Relaxed surfaces of RbCdBr3 (Pnma)

Miller indices refer to the conventional cell with roughly a = 9.6 Å, b = 4.2 Å, c = 15.8 Å. A slab's termination, or an adsorbate's site, needn't be the most stable one. Unless it was free, the lattice is the bulk crystal's, which may come from another functional.

A (101) slab (24 Br, 8 Cd and 8 Rb atoms), relaxed in r2SCAN:
40
Lattice="4.2349 0 0 0 18.4477 0 0 0 32.0998" pbc="T T F"
Br 1.059 17.584 7.983
Rb 3.176 1.555 8.979
Br 3.176 5.111 9.083
Br 3.176 14.239 9.166
Cd 1.059 15.946 10.01
Rb 1.059 11.758 10.233
Br 1.059 8.1 10.836
Cd 1.059 5.23 10.853
Br 3.176 17.421 11.34
Br 1.059 2.589 11.44
Br 1.059 14.476 12.492
Br 3.176 10.977 12.69
Cd 3.176 8.291 12.799
Br 3.176 5.558 12.851
Cd 3.176 16.027 13.715
Rb 3.176 2.02 14.109
Br 1.059 17.656 14.609
Br 1.059 8.32 14.663
Rb 1.059 11.909 15.293
Br 3.176 14.548 15.936
Br 1.059 3.899 16.164
Rb 3.176 6.538 16.806
Br 3.176 10.127 17.437
Br 3.176 0.792 17.49
Rb 1.059 16.428 17.991
Cd 1.059 2.42 18.385
Br 1.059 12.89 19.249
Cd 1.059 10.157 19.301
Br 1.059 7.471 19.41
Br 3.176 3.972 19.607
Br 3.176 15.859 20.66
Br 1.059 1.027 20.76
Cd 3.176 13.217 21.247
Br 3.176 10.348 21.264
Rb 3.176 6.69 21.867
Cd 3.176 2.501 22.089
Br 1.059 4.209 22.934
Br 1.059 13.336 23.017
Rb 1.059 16.892 23.121
Br 3.176 0.864 24.116

A (101) slab (24 Br, 8 Cd and 8 Rb atoms), relaxed in r2SCAN:
40
Lattice="4.2349 0 0 0 18.4477 0 0 0 31.0857" pbc="T T F"
Br 1.059 9.608 7.712
Br 3.176 5.132 7.787
Br 3.176 0.3 7.856
Cd 3.176 2.715 8.584
Cd 3.176 10.797 8.981
Br 1.059 12.742 9.521
Rb 3.176 15.72 9.552
Rb 1.059 6.641 10.103
Br 1.059 2.92 10.345
Br 3.176 9.417 11.227
Br 1.059 17.403 11.611
Rb 3.176 1.556 12.652
Br 3.176 5.13 12.781
Br 3.176 14.2 12.792
Rb 1.059 11.332 13.192
Cd 1.059 15.822 13.738
Br 1.059 7.956 14.504
Cd 1.059 5.195 14.639
Br 3.176 17.414 14.949
Br 1.059 2.557 15.154
Br 3.176 10.917 15.931
Br 1.059 14.507 16.136
Cd 3.176 8.279 16.446
Br 3.176 5.518 16.582
Cd 3.176 16.1 17.348
Rb 3.176 2.142 17.894
Br 1.059 8.344 18.305
Br 1.059 17.721 18.294
Rb 1.059 11.917 18.434
Br 3.176 14.519 19.474
Br 1.059 4.057 19.858
Br 3.176 10.554 20.741
Rb 3.176 6.833 20.983
Rb 1.059 16.202 21.534
Br 3.176 0.732 21.564
Cd 1.059 2.677 22.105
Cd 1.059 10.759 22.502
Br 1.059 13.174 23.229
Br 1.059 8.342 23.299
Br 3.176 3.866 23.373

A (101) slab (36 Br, 12 Cd and 12 Rb atoms), relaxed in r2SCAN with the first 24 atoms held:
60
Lattice="4.2349 0 0 0 18.4477 0 0 0 40.2861" pbc="T T F"
Rb 1.059 11.899 15.17
Br 3.176 14.549 15.963
Br 1.059 3.898 16.136
Rb 3.176 6.549 16.93
Br 3.176 10.139 17.399
Br 3.176 0.776 17.484
Rb 1.059 16.434 18.019
Cd 1.059 2.413 18.349
Br 1.059 12.944 19.106
Cd 1.059 10.153 19.251
Br 3.176 3.976 19.526
Br 1.059 7.504 19.55
Br 3.176 15.917 20.737
Br 1.059 0.998 20.76
Cd 3.176 13.269 21.035
Br 3.176 10.477 21.18
Cd 3.176 2.56 21.937
Rb 3.176 6.987 22.267
Br 1.059 4.198 22.802
Br 1.059 13.282 22.887
Rb 1.059 16.873 23.356
Br 3.176 1.075 24.15
Br 1.059 8.872 24.323
Rb 3.176 11.523 25.116
Br 1.059 17.527 7.975
Rb 3.176 1.503 8.961
Br 3.176 5.053 9.056
Br 3.176 14.194 9.168
Cd 1.059 15.902 10.013
Rb 1.059 11.706 10.196
Cd 1.059 5.175 10.83
Br 1.059 8.037 10.829
Br 3.176 17.371 11.337
Br 1.059 2.532 11.417
Br 1.059 14.436 12.502
Br 3.176 10.907 12.64
Br 3.176 5.493 12.827
Cd 3.176 8.217 12.8
Cd 3.176 16.005 13.729
Rb 3.176 2.01 14.096
Br 1.059 17.639 14.605
Br 1.059 8.262 14.663
Br 3.176 15.16 25.623
Br 3.176 5.782 25.681
Rb 1.059 2.963 26.19
Cd 1.059 7.417 26.557
Cd 1.059 15.204 27.486
Br 1.059 17.929 27.46
Br 1.059 12.515 27.646
Br 3.176 8.986 27.784
Br 3.176 2.442 28.869
Br 1.059 6.05 28.949
Br 3.176 15.384 29.457
Cd 3.176 18.247 29.457
Rb 3.176 11.716 30.09
Cd 3.176 7.519 30.273
Br 1.059 9.227 31.118
Br 1.059 18.368 31.23
Rb 1.059 3.471 31.325
Br 3.176 5.895 32.311
